Relaxed structures from a DFT study of a vacancy of Be in BeO (P63mc)

They can include metastable forms and reference structures, such as a clean host or a free molecule. Learned potentials proposed many of the starting structures, and made any amorphous part.

A periodic cell (Be149O150, net moment 2 μB), relaxed in r2SCAN:
299
Lattice="13.4541 0 0 -6.727 11.6516 0 0 0 13.1118" pbc="T T T"
Be -0.001 1.556 0.003
Be 2.696 1.556 0.005
Be 5.382 1.55 0.001
Be 8.07 1.55 0.001
Be 10.756 1.556 0.005
Be -1.347 3.884 0.001
Be 1.345 3.884 0.001
Be 4.037 3.876 0.002
Be 6.726 3.876 -0.001
Be 9.415 3.876 0.002
Be -2.695 6.212 -0.001
Be -0.001 6.214 0.001
Be 2.693 6.212 -0.001
Be 5.393 6.2 0.005
Be 8.059 6.2 0.005
Be -1.345 8.549 0.004
Be 1.343 8.549 0.004
Be -4.05 8.559 0.011
Be 4.049 8.559 0.011
Be -5.369 10.876 0.024
Be -2.691 10.875 0.002
Be -0.001 10.875 0.002
Be 2.689 10.875 0.002
Be 5.367 10.876 0.024
O -0.001 1.558 1.655
O 2.693 1.558 1.654
O 5.382 1.553 1.652
O 8.071 1.553 1.652
O 10.759 1.558 1.654
O -1.347 3.886 1.652
O 1.345 3.886 1.652
O 4.037 3.884 1.652
O 6.726 3.884 1.651
O 9.415 3.884 1.652
O -2.693 6.216 1.65
O -0.001 6.215 1.651
O 2.692 6.216 1.65
O 5.383 6.215 1.651
O 8.069 6.215 1.651
O -4.036 8.55 1.652
O -1.346 8.546 1.652
O 1.344 8.546 1.652
O 4.034 8.55 1.652
O -5.376 10.887 1.663
O -2.691 10.876 1.654
O -0.001 10.875 1.652
O 2.689 10.876 1.654
O 5.374 10.887 1.663
O 6.726 8.574 1.805
Be 1.347 0.785 2.192
Be 4.037 0.778 2.188
Be 6.726 0.777 2.187
Be 9.416 0.778 2.188
Be 12.105 0.785 2.192
Be -0.001 3.111 2.187
Be 2.691 3.11 2.188
Be 5.382 3.107 2.187
Be 8.071 3.107 2.187
Be 10.761 3.11 2.188
Be -1.347 5.439 2.185
Be 1.345 5.439 2.185
Be 4.037 5.439 2.185
Be 6.726 5.44 2.187
Be 9.415 5.439 2.185
Be -2.692 7.769 2.185
Be -0.001 7.768 2.187
Be 2.69 7.769 2.185
Be 5.374 7.77 2.17
Be 8.078 7.77 2.17
Be -4.037 10.102 2.192
Be -1.346 10.1 2.188
Be 1.344 10.1 2.188
Be 4.036 10.102 2.192
Be 6.726 10.123 2.188
O 1.346 0.784 3.842
O 4.036 0.778 3.839
O 6.726 0.777 3.838
O 9.417 0.778 3.839
O 12.106 0.784 3.842
O -0.001 3.111 3.838
O 2.69 3.11 3.838
O 5.381 3.107 3.837
O 8.071 3.107 3.837
O 10.762 3.11 3.838
O -1.346 5.439 3.836
O 1.345 5.439 3.836
O 4.035 5.438 3.835
O 6.726 5.438 3.837
O 9.417 5.438 3.835
O -2.691 7.769 3.836
O -0.001 7.769 3.837
O 2.689 7.769 3.836
O 5.376 7.768 3.843
O 8.077 7.768 3.843
O -4.036 10.101 3.841
O -1.346 10.099 3.838
O 1.344 10.099 3.838
O 4.035 10.101 3.841
O 6.726 10.116 3.856
Be -0.001 1.558 4.375
Be 2.691 1.557 4.374
Be 5.381 1.554 4.372
Be 8.071 1.554 4.372
Be 10.761 1.557 4.374
Be -1.347 3.886 4.372
Be 1.345 3.886 4.372
Be 4.036 3.885 4.371
Be 6.726 3.884 4.37
Be 9.416 3.885 4.371
Be -2.692 6.215 4.37
Be -0.001 6.215 4.371
Be 2.69 6.215 4.37
Be 5.381 6.213 4.37
Be 8.072 6.213 4.37
Be -4.035 8.547 4.372
Be -1.346 8.545 4.371
Be 1.344 8.545 4.371
Be 4.033 8.547 4.372
Be 6.726 8.55 4.365
Be -5.38 10.883 4.378
Be -2.69 10.877 4.373
Be -0.001 10.875 4.373
Be 2.689 10.877 4.373
Be 5.378 10.883 4.378
O -0.001 1.555 6.025
O 2.691 1.555 6.024
O 5.381 1.553 6.023
O 8.071 1.553 6.023
O 10.762 1.555 6.024
O -1.346 3.885 6.023
O 1.345 3.885 6.023
O 4.036 3.884 6.021
O 6.726 3.882 6.02
O 9.417 3.884 6.021
O -2.691 6.215 6.02
O -0.001 6.215 6.022
O 2.69 6.215 6.02
O 5.38 6.214 6.02
O 8.072 6.214 6.02
O -4.036 8.546 6.023
O -1.346 8.545 6.022
O 1.344 8.545 6.022
O 4.035 8.546 6.023
O 6.726 8.546 6.021
O -5.381 10.878 6.027
O -2.691 10.876 6.023
O -0.001 10.875 6.023
O 2.689 10.876 6.023
O 5.379 10.878 6.027
Be 1.345 0.779 6.56
Be 4.036 0.777 6.558
Be 6.726 0.776 6.557
Be 9.417 0.777 6.558
Be 12.108 0.779 6.56
Be -0.001 3.108 6.558
Be 2.69 3.108 6.557
Be 5.381 3.107 6.556
Be 8.072 3.107 6.556
Be 10.762 3.108 6.557
Be -1.346 5.438 6.556
Be 1.345 5.438 6.556
Be 4.035 5.437 6.554
Be 6.726 5.436 6.552
Be 9.418 5.437 6.554
Be -2.691 7.767 6.556
Be -0.001 7.768 6.556
Be 2.689 7.767 6.556
Be 5.382 7.768 6.554
Be 8.07 7.768 6.554
Be -4.036 10.099 6.557
Be -1.346 10.098 6.557
Be 1.344 10.098 6.557
Be 4.035 10.099 6.557
Be 6.726 10.099 6.557
O 1.344 0.776 8.21
O 4.035 0.776 8.208
O 6.726 0.775 8.208
O 9.417 0.776 8.208
O 12.108 0.776 8.21
O -0.001 3.107 8.209
O 2.689 3.106 8.207
O 5.38 3.105 8.206
O 8.072 3.105 8.206
O 10.763 3.106 8.208
O -1.346 5.437 8.207
O 1.344 5.437 8.207
O 4.034 5.435 8.203
O 6.726 5.433 8.199
O 9.419 5.435 8.203
O -2.691 7.766 8.205
O -0.001 7.767 8.207
O 2.689 7.766 8.205
O 5.382 7.766 8.205
O 8.07 7.766 8.205
O -4.037 10.098 8.206
O -1.346 10.097 8.208
O 1.345 10.097 8.208
O 4.035 10.098 8.206
O 6.726 10.096 8.209
Be -0.001 1.553 8.744
Be 2.69 1.552 8.743
Be 5.381 1.552 8.742
Be 8.072 1.552 8.742
Be 10.762 1.552 8.743
Be -1.346 3.883 8.742
Be 1.345 3.883 8.742
Be 4.035 3.882 8.74
Be 6.726 3.881 8.739
Be 9.417 3.882 8.74
Be -2.692 6.213 8.74
Be -0.001 6.213 8.741
Be 2.69 6.213 8.74
Be 5.382 6.209 8.734
Be 8.071 6.209 8.734
Be -4.037 8.544 8.738
Be -1.347 8.543 8.741
Be 1.345 8.543 8.741
Be 4.035 8.544 8.738
Be 6.726 8.543 8.742
Be -5.383 10.873 8.742
Be -2.692 10.874 8.743
Be -0.001 10.873 8.742
Be 2.69 10.874 8.743
Be 5.381 10.873 8.742
O 5.381 1.55 10.392
O 8.072 1.55 10.393
O -0.001 1.551 10.395
O 2.69 1.551 10.393
O 10.762 1.551 10.393
O -1.346 3.883 10.393
O 1.345 3.883 10.393
O 4.035 3.879 10.39
O 6.726 3.876 10.39
O 9.417 3.879 10.39
O -2.693 6.213 10.391
O -0.001 6.213 10.392
O 2.691 6.212 10.391
O 5.383 6.201 10.376
O 8.069 6.201 10.376
O -4.035 8.546 10.383
O -1.346 8.543 10.392
O 1.344 8.543 10.392
O 4.033 8.546 10.383
O 6.726 8.54 10.402
O -5.381 10.872 10.392
O -2.692 10.873 10.394
O -0.001 10.872 10.393
O 2.69 10.873 10.394
O 5.379 10.872 10.392
Be 1.344 0.773 10.929
Be 4.035 0.775 10.928
Be 6.726 0.774 10.927
Be 9.417 0.775 10.928
Be 12.108 0.773 10.929
Be -0.001 3.106 10.928
Be 2.69 3.105 10.926
Be 5.381 3.103 10.925
Be 8.072 3.103 10.925
Be 10.762 3.105 10.926
Be -1.347 5.437 10.926
Be 1.345 5.437 10.926
Be 4.038 5.433 10.923
Be 6.726 5.431 10.92
Be 9.414 5.433 10.923
Be -2.695 7.767 10.924
Be -0.001 7.766 10.926
Be 2.693 7.767 10.924
Be 5.385 7.758 10.918
Be 8.067 7.758 10.918
Be -4.039 10.095 10.928
Be -1.347 10.096 10.927
Be 1.345 10.096 10.927
Be 4.037 10.095 10.928
Be 6.726 10.082 10.935
O 5.262 7.679 12.519
O 8.191 7.679 12.52
O 1.351 0.788 12.581
O 4.037 0.776 12.58
O 6.726 0.774 12.578
O 9.416 0.776 12.58
O 12.102 0.788 12.581
O -0.001 3.109 12.579
O 2.69 3.106 12.578
O 5.381 3.101 12.578
O 8.072 3.101 12.578
O 10.762 3.106 12.578
O -1.346 5.438 12.578
O 1.344 5.437 12.578
O 4.03 5.422 12.575
O 6.726 5.424 12.573
O 9.422 5.422 12.575
O -2.688 7.767 12.576
O -0.001 7.767 12.577
O 2.686 7.767 12.576
O -4.038 10.099 12.581
O -1.346 10.098 12.579
O 1.344 10.098 12.579
O 4.036 10.099 12.581
O 6.726 10.248 12.559

A periodic cell (Be149O150, charge -2), relaxed in r2SCAN:
299
Lattice="13.4541 0 0 -6.727 11.6516 0 0 0 13.1118" pbc="T T T"
O -0.001 1.555 1.656
O 2.695 1.559 1.654
O 5.383 1.555 1.652
O 8.07 1.555 1.652
O 10.758 1.559 1.654
O -1.346 3.885 1.652
O 1.345 3.885 1.652
O 4.036 3.883 1.654
O 6.726 3.882 1.652
O 9.416 3.883 1.654
O -2.69 6.214 1.652
O -0.001 6.214 1.652
O 2.689 6.214 1.652
O 5.379 6.208 1.654
O 8.074 6.208 1.654
O -4.035 8.544 1.656
O -1.345 8.544 1.652
O 1.344 8.544 1.652
O 4.034 8.544 1.656
O 6.726 8.518 1.684
O -5.36 10.888 1.684
O -2.685 10.876 1.654
O -0.001 10.876 1.654
O 2.683 10.876 1.654
O 5.358 10.888 1.684
Be 6.726 10.098 2.142
Be 1.347 0.77 2.184
Be 4.033 0.775 2.181
Be 6.726 0.777 2.183
Be 9.42 0.775 2.181
Be 12.106 0.77 2.184
Be -0.001 3.1 2.181
Be 2.69 3.104 2.182
Be 5.381 3.107 2.183
Be 8.072 3.107 2.183
Be 10.762 3.104 2.182
Be -1.347 5.437 2.183
Be 1.346 5.437 2.183
Be 4.038 5.439 2.182
Be 6.726 5.441 2.181
Be 9.415 5.439 2.182
Be -2.697 7.771 2.181
Be -0.001 7.769 2.183
Be 2.696 7.771 2.181
Be 5.388 7.77 2.184
Be 8.065 7.77 2.184
Be -4.042 10.103 2.184
Be -1.348 10.1 2.182
Be 1.347 10.1 2.182
Be 4.04 10.103 2.184
O 1.346 0.783 3.843
O 4.037 0.778 3.836
O 6.726 0.777 3.837
O 9.416 0.778 3.836
O 12.107 0.783 3.843
O -0.001 3.111 3.835
O 2.691 3.109 3.836
O 5.381 3.107 3.837
O 8.071 3.107 3.837
O 10.762 3.109 3.836
O -1.345 5.438 3.836
O 1.344 5.438 3.836
O 4.034 5.436 3.836
O 6.726 5.436 3.836
O 9.419 5.436 3.836
O -2.688 7.766 3.835
O -0.001 7.767 3.836
O 2.687 7.766 3.835
O 5.376 7.764 3.843
O 8.077 7.764 3.843
O -4.031 10.096 3.843
O -1.344 10.097 3.836
O 1.343 10.097 3.836
O 4.03 10.096 3.843
O 6.726 10.098 3.835
Be -0.001 1.552 4.373
Be 2.688 1.552 4.373
Be 5.379 1.553 4.372
Be 8.073 1.553 4.372
Be 10.765 1.552 4.373
Be -1.346 3.883 4.371
Be 1.344 3.883 4.371
Be 4.035 3.884 4.371
Be 6.726 3.886 4.372
Be 9.418 3.884 4.371
Be -2.692 6.215 4.371
Be -0.001 6.214 4.371
Be 2.691 6.215 4.371
Be 5.381 6.217 4.373
Be 8.072 6.217 4.373
Be -4.038 8.545 4.373
Be -1.347 8.545 4.371
Be 1.346 8.545 4.371
Be 4.037 8.545 4.373
Be 6.726 8.551 4.37
Be -5.388 10.872 4.37
Be -2.694 10.874 4.373
Be -0.001 10.874 4.371
Be 2.693 10.874 4.373
Be 5.387 10.872 4.37
O -0.001 1.559 6.015
O 2.694 1.556 6.018
O 5.382 1.554 6.022
O 8.071 1.554 6.022
O 10.758 1.556 6.018
O -1.347 3.885 6.019
O 1.345 3.885 6.019
O 4.036 3.883 6.02
O 6.726 3.883 6.022
O 9.416 3.883 6.02
O -2.691 6.213 6.019
O -0.001 6.214 6.02
O 2.689 6.213 6.019
O 5.381 6.209 6.018
O 8.072 6.209 6.018
O -4.032 8.542 6.015
O -1.345 8.544 6.019
O 1.343 8.544 6.019
O 4.031 8.542 6.015
O 6.726 8.544 6.018
O -5.382 10.875 6.018
O -2.687 10.877 6.018
O -0.001 10.876 6.02
O 2.686 10.877 6.018
O 5.38 10.875 6.018
Be 1.342 0.773 6.564
Be 4.032 0.775 6.563
Be 6.726 0.776 6.56
Be 9.421 0.775 6.563
Be 12.11 0.773 6.564
Be -0.001 3.103 6.56
Be 2.69 3.104 6.56
Be 5.381 3.107 6.56
Be 8.072 3.107 6.56
Be 10.763 3.104 6.56
Be -1.347 5.437 6.558
Be 1.346 5.437 6.558
Be 4.038 5.439 6.56
Be 6.726 5.441 6.563
Be 9.415 5.439 6.56
Be -2.695 7.77 6.56
Be -0.001 7.769 6.558
Be 2.694 7.77 6.56
Be 5.383 7.772 6.564
Be 8.07 7.772 6.564
Be -4.041 10.098 6.564
Be -1.348 10.099 6.56
Be 1.347 10.099 6.56
Be 4.04 10.098 6.564
Be 6.726 10.098 6.587
O 1.344 0.794 8.188
O 4.036 0.777 8.206
O 6.726 0.777 8.206
O 9.417 0.777 8.206
O 12.109 0.794 8.188
O -0.001 3.116 8.204
O 2.69 3.112 8.203
O 5.381 3.107 8.206
O 8.072 3.107 8.206
O 10.762 3.112 8.203
O -1.345 5.438 8.205
O 1.343 5.438 8.205
O 4.031 5.435 8.203
O 6.726 5.437 8.206
O 9.421 5.435 8.203
O -2.684 7.764 8.204
O -0.001 7.766 8.205
O 2.683 7.763 8.204
O 5.366 7.76 8.188
O 8.087 7.76 8.188
O -4.023 10.089 8.188
O -1.342 10.096 8.203
O 1.34 10.096 8.203
O 4.021 10.089 8.188
O 6.726 10.098 8.213
Be -0.001 1.542 8.746
Be 5.377 1.551 8.746
Be 8.076 1.551 8.746
Be -1.345 3.882 8.744
Be 1.344 3.882 8.744
Be 4.033 3.886 8.745
Be 6.726 3.889 8.746
Be 9.42 3.886 8.745
Be -2.693 6.216 8.744
Be -0.001 6.214 8.742
Be 2.692 6.216 8.744
Be -1.349 8.545 8.744
Be 1.347 8.545 8.744
Be -4.047 8.55 8.746
Be 4.045 8.55 8.746
Be -0.001 10.871 8.745
Be 2.679 1.548 8.754
Be 10.774 1.547 8.754
Be 5.381 6.227 8.754
Be 8.072 6.227 8.754
Be 6.726 8.554 8.805
Be -5.39 10.87 8.805
Be -2.702 10.868 8.754
Be 2.701 10.868 8.754
Be 5.389 10.87 8.805
O 6.726 8.373 10.339
O -5.234 10.961 10.339
O 5.233 10.961 10.339
O -0.001 1.562 10.385
O 2.71 1.588 10.393
O 5.386 1.557 10.392
O 8.067 1.557 10.392
O 10.743 1.588 10.393
O -1.345 3.889 10.392
O 1.344 3.889 10.392
O 4.035 3.885 10.393
O 6.726 3.878 10.392
O 9.418 3.885 10.393
O -2.686 6.212 10.392
O -0.001 6.214 10.392
O 2.685 6.212 10.392
O 5.361 6.18 10.393
O 8.092 6.18 10.393
O -4.03 8.54 10.385
O -1.342 8.541 10.392
O 1.34 8.541 10.392
O 4.028 8.54 10.385
O -2.652 10.875 10.393
O -0.001 10.874 10.393
O 2.65 10.875 10.393
Be 1.338 0.728 10.913
Be 12.115 0.728 10.913
Be 4.026 0.771 10.918
Be 6.726 0.775 10.923
Be 9.427 0.771 10.918
Be -0.001 3.091 10.923
Be 2.691 3.106 10.926
Be 5.38 3.108 10.923
Be 8.073 3.108 10.923
Be 10.761 3.106 10.926
Be -1.347 5.437 10.925
Be 1.345 5.437 10.925
Be 4.037 5.437 10.926
Be 6.726 5.449 10.918
Be 9.415 5.437 10.926
Be -2.706 7.776 10.923
Be -0.001 7.769 10.925
Be 2.704 7.776 10.923
Be 5.42 7.798 10.913
Be 8.033 7.798 10.913
Be -4.082 10.117 10.913
Be -1.347 10.1 10.926
Be 1.345 10.1 10.926
Be 4.081 10.117 10.913
O 1.346 0.785 12.583
O 4.037 0.778 12.578
O 6.726 0.776 12.579
O 9.416 0.778 12.578
O 12.106 0.785 12.583
O -0.001 3.11 12.579
O 2.69 3.112 12.582
O 5.381 3.107 12.579
O 8.072 3.107 12.579
O 10.762 3.112 12.582
O -1.345 5.438 12.579
O 1.343 5.438 12.579
O 4.031 5.435 12.582
O 6.726 5.436 12.578
O 9.421 5.435 12.582
O -2.689 7.766 12.579
O -0.001 7.766 12.579
O 2.687 7.766 12.579
O 5.375 7.762 12.583
O 8.078 7.762 12.583
O -4.029 10.096 12.583
O -1.342 10.096 12.582
O 1.34 10.096 12.582
O 4.028 10.096 12.583
O 6.726 10.098 12.76
Be -0.001 1.536 13.1
Be 2.679 1.545 13.103
Be 10.774 1.545 13.103
Be 5.377 1.551 13.107
Be 8.076 1.551 13.107
Be -1.344 3.88 13.108
Be 1.343 3.88 13.108
Be 4.033 3.885 13.11
Be 6.726 3.889 13.107
Be 9.42 3.885 13.11
Be -2.694 6.218 13.108
Be -0.001 6.214 13.109
Be 2.693 6.218 13.108
Be 5.383 6.229 13.103
Be 8.07 6.229 13.103
Be -1.35 8.545 13.108
Be 1.349 8.545 13.108
Be -4.052 8.553 13.1
Be 4.051 8.553 13.1
Be 6.726 8.589 13.079
Be -5.421 10.853 13.079
Be -2.705 10.869 13.103
Be -0.001 10.872 13.11
Be 2.704 10.869 13.103
Be 5.419 10.853 13.079

A periodic cell (Be149O150, net moment 2 μB), relaxed in HSEsol:
299
Lattice="13.3585 0 0 -6.6792 11.5688 0 0 0 13.0094" pbc="T T T"
Be 5.341 1.537 -0.001
Be 8.012 1.541 -0.001
Be 10.684 1.55 -0.001
Be 4.01 3.845 0
Be 6.686 3.845 -0.001
Be 9.355 3.851 -0.001
Be 5.375 6.109 0.025
Be 2.672 6.171 0.002
Be 1.327 8.492 0
Be 3.97 8.542 0.025
Be -0.006 10.798 -0.001
Be 2.665 10.81 -0.001
O -0.001 1.546 1.64
O 2.675 1.547 1.64
O 5.343 1.542 1.639
O 8.012 1.541 1.64
O 10.681 1.547 1.642
O -1.335 3.857 1.639
O 1.338 3.859 1.639
O 4.009 3.857 1.638
O 6.68 3.853 1.64
O 9.352 3.85 1.642
O -2.669 6.168 1.64
O 0.003 6.171 1.639
O 2.675 6.173 1.639
O 5.347 6.165 1.641
O 8.021 6.156 1.646
O -4 8.483 1.643
O -1.331 8.485 1.64
O 1.336 8.486 1.638
O 4.004 8.49 1.641
O -5.341 10.805 1.643
O -2.672 10.798 1.639
O -0.001 10.798 1.639
O 2.669 10.8 1.64
O 5.334 10.811 1.646
O 6.68 8.484 1.814
Be 1.339 0.779 2.163
Be 4.007 0.77 2.167
Be 6.678 0.771 2.169
Be 9.349 0.775 2.17
Be 12.018 0.784 2.167
Be 0 3.086 2.167
Be 2.671 3.084 2.169
Be 5.345 3.081 2.17
Be 8.017 3.082 2.17
Be 10.687 3.086 2.17
Be -1.335 5.399 2.167
Be 1.334 5.398 2.169
Be 4.001 5.389 2.173
Be 6.692 5.39 2.175
Be 9.359 5.389 2.167
Be -2.664 7.712 2.163
Be -0.002 7.713 2.169
Be 2.66 7.713 2.173
Be 5.287 7.681 2.176
Be 8.077 7.676 2.155
Be -4.008 10.027 2.164
Be -1.338 10.027 2.167
Be 1.333 10.03 2.17
Be 4.006 10.043 2.175
Be 6.678 10.099 2.155
O 1.336 0.773 3.806
O 4.007 0.771 3.807
O 6.678 0.771 3.808
O 9.35 0.772 3.808
O 12.022 0.774 3.808
O 0.001 3.087 3.807
O 2.672 3.086 3.807
O 5.343 3.084 3.807
O 8.015 3.084 3.808
O 10.688 3.086 3.809
O -1.334 5.399 3.807
O 1.337 5.4 3.807
O 4.008 5.399 3.807
O 6.679 5.396 3.81
O 9.353 5.397 3.808
O -2.67 7.712 3.806
O 0.001 7.713 3.807
O 2.672 7.714 3.807
O 5.34 7.711 3.804
O 8.016 7.711 3.802
O -4.007 10.027 3.807
O -1.336 10.026 3.807
O 1.335 10.027 3.807
O 4.005 10.028 3.81
O 6.678 10.028 3.802
Be 0 1.545 4.337
Be 2.672 1.543 4.337
Be 5.342 1.541 4.338
Be 8.014 1.542 4.338
Be 10.686 1.545 4.339
Be -1.335 3.857 4.338
Be 1.335 3.856 4.337
Be 4.007 3.853 4.339
Be 6.68 3.851 4.339
Be 9.352 3.855 4.339
Be -2.67 6.17 4.337
Be 0 6.17 4.337
Be 2.67 6.169 4.339
Be 5.345 6.161 4.342
Be 8.018 6.163 4.338
Be -4.001 8.488 4.336
Be -1.336 8.484 4.337
Be 1.332 8.486 4.339
Be 4 8.49 4.342
Be 6.683 8.486 4.341
Be -5.337 10.802 4.336
Be -2.671 10.798 4.337
Be -0.003 10.798 4.338
Be 2.667 10.801 4.339
Be 5.338 10.804 4.338
O 0 1.543 5.975
O 2.671 1.543 5.975
O 5.342 1.542 5.975
O 8.014 1.542 5.976
O 10.686 1.543 5.976
O -1.336 3.857 5.976
O 1.336 3.857 5.975
O 4.007 3.856 5.975
O 6.679 3.855 5.975
O 9.35 3.856 5.976
O -2.671 6.17 5.975
O 0 6.17 5.975
O 2.672 6.17 5.974
O 5.343 6.171 5.974
O 8.015 6.17 5.973
O -4.009 8.483 5.972
O -1.336 8.484 5.975
O 1.335 8.484 5.975
O 4.008 8.484 5.974
O 6.679 8.484 5.97
O -5.345 10.797 5.972
O -2.673 10.797 5.975
O -0.001 10.797 5.975
O 2.67 10.798 5.975
O 5.343 10.798 5.973
Be 1.335 0.771 6.507
Be 4.006 0.77 6.507
Be 6.678 0.771 6.506
Be 9.35 0.773 6.506
Be 12.023 0.773 6.507
Be -0.001 3.085 6.507
Be 2.67 3.084 6.506
Be 5.343 3.083 6.506
Be 8.015 3.084 6.506
Be 10.687 3.086 6.506
Be -1.336 5.399 6.507
Be 1.334 5.398 6.506
Be 4.006 5.397 6.505
Be 6.681 5.397 6.505
Be 9.352 5.399 6.507
Be -2.673 7.712 6.507
Be -0.002 7.713 6.506
Be 2.669 7.712 6.505
Be 5.345 7.714 6.507
Be 8.016 7.712 6.508
Be -4.009 10.026 6.507
Be -1.338 10.026 6.507
Be 1.334 10.027 6.506
Be 4.007 10.03 6.505
Be 6.679 10.028 6.508
O 1.334 0.771 8.143
O 4.006 0.77 8.143
O 6.678 0.771 8.143
O 9.349 0.772 8.142
O 12.022 0.772 8.142
O 0 3.085 8.144
O 2.671 3.085 8.143
O 5.342 3.084 8.143
O 8.014 3.084 8.142
O 10.687 3.085 8.142
O -1.336 5.399 8.144
O 1.336 5.399 8.143
O 4.007 5.398 8.141
O 6.679 5.397 8.139
O 9.351 5.399 8.142
O -2.673 7.712 8.143
O -0.001 7.713 8.143
O 2.67 7.713 8.141
O 5.344 7.714 8.143
O 8.014 7.712 8.141
O -4.01 10.025 8.142
O -1.338 10.026 8.143
O 1.334 10.026 8.143
O 4.005 10.028 8.139
O 6.678 10.026 8.141
Be -0.001 1.541 8.676
Be 2.669 1.54 8.675
Be 5.341 1.541 8.674
Be 8.014 1.542 8.673
Be 10.687 1.543 8.674
Be -1.336 3.856 8.675
Be 1.335 3.855 8.674
Be 4.007 3.854 8.672
Be 6.679 3.855 8.673
Be 9.351 3.857 8.674
Be -2.674 6.171 8.676
Be -0.002 6.17 8.674
Be 2.671 6.17 8.671
Be 5.346 6.166 8.663
Be 8.016 6.171 8.678
Be -4.011 8.483 8.682
Be -1.339 8.484 8.675
Be 1.333 8.485 8.672
Be 4.005 8.488 8.663
Be 6.687 8.489 8.682
Be -5.346 10.796 8.682
Be -2.676 10.796 8.676
Be -0.003 10.797 8.674
Be 2.67 10.799 8.673
Be 5.344 10.798 8.678
O -0.002 1.543 10.312
O 2.671 1.544 10.311
O 5.341 1.542 10.311
O 8.012 1.541 10.31
O 10.683 1.544 10.309
O -1.336 3.857 10.312
O 1.337 3.858 10.312
O 4.008 3.857 10.311
O 6.678 3.853 10.31
O 9.35 3.853 10.309
O -2.672 6.169 10.312
O 0.001 6.171 10.312
O 2.674 6.172 10.311
O 5.345 6.167 10.301
O 8.012 6.161 10.306
O -4.008 8.484 10.31
O -1.336 8.483 10.311
O 1.336 8.484 10.311
O 4.005 8.488 10.301
O 6.678 8.483 10.32
O -5.344 10.797 10.31
O -2.674 10.797 10.312
O -0.002 10.797 10.311
O 2.667 10.799 10.31
O 5.333 10.8 10.306
Be 1.333 0.765 10.848
Be 4.004 0.768 10.842
Be 6.677 0.77 10.84
Be 9.35 0.774 10.839
Be 12.021 0.77 10.846
Be -0.001 3.084 10.842
Be 2.67 3.083 10.84
Be 5.344 3.082 10.84
Be 8.016 3.083 10.839
Be 10.686 3.085 10.841
Be -1.338 5.399 10.842
Be 1.335 5.399 10.84
Be 4.01 5.398 10.831
Be 6.688 5.396 10.837
Be 9.349 5.398 10.846
Be -2.679 7.714 10.848
Be -0.003 7.713 10.84
Be 2.672 7.716 10.831
Be 5.358 7.721 10.773
Be -4.017 10.021 10.847
Be -1.341 10.025 10.842
Be 1.333 10.029 10.84
Be 4.009 10.036 10.837
Be 8.009 7.71 10.894
Be 6.674 10.023 10.894
O 5.198 7.629 12.425
O 1.343 0.787 12.482
O 4.007 0.771 12.48
O 6.677 0.77 12.48
O 9.345 0.775 12.479
O 12.007 0.797 12.481
O 0.003 3.091 12.48
O 2.676 3.091 12.479
O 5.344 3.082 12.481
O 8.016 3.079 12.479
O 10.687 3.086 12.48
O -1.33 5.399 12.48
O 1.343 5.403 12.48
O 4.015 5.403 12.479
O 6.683 5.383 12.48
O 9.365 5.373 12.481
O 8.098 7.635 12.467
O -2.655 7.711 12.482
O 0.007 7.714 12.479
O 2.679 7.717 12.479
O -4.012 10.024 12.481
O -1.337 10.027 12.48
O 1.333 10.029 12.481
O 3.996 10.038 12.48
O 6.653 10.137 12.467
Be -0.001 1.542 13.004
Be 2.67 1.54 13.008
Be -1.335 3.857 13.007
Be 1.336 3.857 13.008
Be -2.673 6.171 13.004
Be 0 6.171 13.008
Be 8.029 6.179 13.001
Be -4.042 8.471 12.998
Be -1.339 8.485 13.008
Be -5.372 10.774 12.998
Be -2.684 10.791 13.006
Be 5.357 10.806 13.001
